Relaxed structures: Y2Cu4Sb5

In Y2Cu4Sb5, every Sb atom was replaced by As, Pb or Bi. Each began in the structure of Y2Cu4Sb5, and the atoms and the lattice relaxed within its symmetry.

Y2Cu4Sb5 (I4/mmm), unstable to distortion according to a learned potential, relaxed in PBEsol:
{"group": "I4/mmm", "cell": {"a": 4.281, "c": 24.956}, "sites": [["Cu", "8g", 0, 0.5, 0.0578], ["Sb", "2a", 0, 0, 0], ["Sb", "4d", 0, 0.5, 0.25], ["Sb", "4e", 0, 0, 0.3815], ["Y", "4e", 0, 0, 0.1526]]}

Y2Cu4Sb5 (I4/mmm), unstable to distortion according to a learned potential, relaxed in r2SCAN+rVV10:
{"group": "I4/mmm", "cell": {"a": 4.284, "c": 25.485}, "sites": [["Cu", "8g", 0, 0.5, 0.0569], ["Sb", "2a", 0, 0, 0], ["Sb", "4d", 0, 0.5, 0.25], ["Sb", "4e", 0, 0, 0.3835], ["Y", "4e", 0, 0, 0.1535]]}

Y2Cu4Sb5 (I4/mmm), unstable to distortion according to a learned potential, relaxed in HSE06:
{"group": "I4/mmm", "cell": {"a": 4.295, "c": 25.723}, "sites": [["Cu", "8g", 0, 0.5, 0.0575], ["Sb", "2a", 0, 0, 0], ["Sb", "4d", 0, 0.5, 0.25], ["Sb", "4e", 0, 0, 0.3817], ["Y", "4e", 0, 0, 0.154]]}

Y2Cu4As5 (I4/mmm), relaxed in PBEsol:
{"group": "I4/mmm", "cell": {"a": 3.908, "c": 24.795}, "sites": [["As", "2a", 0, 0, 0], ["As", "4d", 0, 0.5, 0.25], ["As", "4e", 0, 0, 0.3822], ["Cu", "8g", 0, 0.5, 0.0573], ["Y", "4e", 0, 0, 0.1579]]}

Y2Cu4As5 (I4/mmm), relaxed in r2SCAN+rVV10:
{"group": "I4/mmm", "cell": {"a": 3.919, "c": 25.133}, "sites": [["As", "2a", 0, 0, 0], ["As", "4d", 0, 0.5, 0.25], ["As", "4e", 0, 0, 0.3835], ["Cu", "8g", 0, 0.5, 0.0567], ["Y", "4e", 0, 0, 0.1585]]}

Y2Cu4As5 (I4/mmm), relaxed in HSE06:
{"group": "I4/mmm", "cell": {"a": 3.931, "c": 25.344}, "sites": [["As", "2a", 0, 0, 0], ["As", "4d", 0, 0.5, 0.25], ["As", "4e", 0, 0, 0.3819], ["Cu", "8g", 0, 0.5, 0.057], ["Y", "4e", 0, 0, 0.1582]]}

Y2Cu4Pb5 (I4/mmm), unstable to distortion according to a learned potential, relaxed in PBEsol:
{"group": "I4/mmm", "cell": {"a": 4.485, "c": 24.067}, "sites": [["Cu", "8g", 0, 0.5, 0.0587], ["Pb", "2a", 0, 0, 0], ["Pb", "4d", 0, 0.5, 0.25], ["Pb", "4e", 0, 0, 0.3741], ["Y", "4e", 0, 0, 0.1425]]}

Y2Cu4Pb5 (I4/mmm), unstable to distortion according to a learned potential, relaxed in r2SCAN+rVV10:
{"group": "I4/mmm", "cell": {"a": 4.493, "c": 24.241}, "sites": [["Cu", "8g", 0, 0.5, 0.0581], ["Pb", "2a", 0, 0, 0], ["Pb", "4d", 0, 0.5, 0.25], ["Pb", "4e", 0, 0, 0.3756], ["Y", "4e", 0, 0, 0.1429]]}

Y2Cu4Pb5 (I4/mmm), unstable to distortion according to a learned potential, relaxed in HSE06:
{"group": "I4/mmm", "cell": {"a": 4.526, "c": 24.555}, "sites": [["Cu", "8g", 0, 0.5, 0.0588], ["Pb", "2a", 0, 0, 0], ["Pb", "4d", 0, 0.5, 0.25], ["Pb", "4e", 0, 0, 0.3735], ["Y", "4e", 0, 0, 0.1429]]}

Y2Cu4Bi5 (I4/mmm), unstable to distortion according to a learned potential, relaxed in PBEsol:
{"group": "I4/mmm", "cell": {"a": 4.491, "c": 24.657}, "sites": [["Bi", "2a", 0, 0, 0], ["Bi", "4d", 0, 0.5, 0.25], ["Bi", "4e", 0, 0, 0.3782], ["Cu", "8g", 0, 0.5, 0.059], ["Y", "4e", 0, 0, 0.148]]}

Y2Cu4Bi5 (I4/mmm), unstable to distortion according to a learned potential, relaxed in r2SCAN+rVV10:
{"group": "I4/mmm", "cell": {"a": 4.488, "c": 25.104}, "sites": [["Bi", "2a", 0, 0, 0], ["Bi", "4d", 0, 0.5, 0.25], ["Bi", "4e", 0, 0, 0.3804], ["Cu", "8g", 0, 0.5, 0.0582], ["Y", "4e", 0, 0, 0.1491]]}

Y2Cu4Bi5 (I4/mmm), unstable to distortion according to a learned potential, relaxed in HSE06:
{"group": "I4/mmm", "cell": {"a": 4.506, "c": 25.358}, "sites": [["Bi", "2a", 0, 0, 0], ["Bi", "4d", 0, 0.5, 0.25], ["Bi", "4e", 0, 0, 0.3784], ["Cu", "8g", 0, 0.5, 0.0585], ["Y", "4e", 0, 0, 0.1499]]}

Y2Cu4Bi5 (I4/mmm), held on the lattice of Y2Cu4Sb5, relaxed in r2SCAN:
{"group": "I4/mmm", "cell": {"a": 4.298, "c": 25.696}, "sites": [["Bi", "2a", 0, 0, 0], ["Bi", "4d", 0, 0.5, 0.25], ["Bi", "4e", 0, 0, 0.3787], ["Cu", "8g", 0, 0.5, 0.0592], ["Y", "4e", 0, 0, 0.1519]]}

Y2Cu4Bi5 (I4/mmm), held on the lattice of Y2Cu4Sb5, relaxed in PBEsol:
{"group": "I4/mmm", "cell": {"a": 4.281, "c": 24.955}, "sites": [["Bi", "2a", 0, 0, 0], ["Bi", "4d", 0, 0.5, 0.25], ["Bi", "4e", 0, 0, 0.3763], ["Cu", "8g", 0, 0.5, 0.0599], ["Y", "4e", 0, 0, 0.1508]]}

Y2Cu4Bi5 (I4/mmm), held on the lattice of Y2Cu4Sb5, relaxed in r2SCAN+rVV10:
{"group": "I4/mmm", "cell": {"a": 4.284, "c": 25.488}, "sites": [["Bi", "2a", 0, 0, 0], ["Bi", "4d", 0, 0.5, 0.25], ["Bi", "4e", 0, 0, 0.3784], ["Cu", "8g", 0, 0.5, 0.0591], ["Y", "4e", 0, 0, 0.1517]]}

Y2Cu4Bi5 (I4/mmm), held on the lattice of Y2Cu4Sb5, relaxed in HSE06:
{"group": "I4/mmm", "cell": {"a": 4.295, "c": 25.725}, "sites": [["Bi", "2a", 0, 0, 0], ["Bi", "4d", 0, 0.5, 0.25], ["Bi", "4e", 0, 0, 0.3771], ["Cu", "8g", 0, 0.5, 0.0595], ["Y", "4e", 0, 0, 0.1525]]}
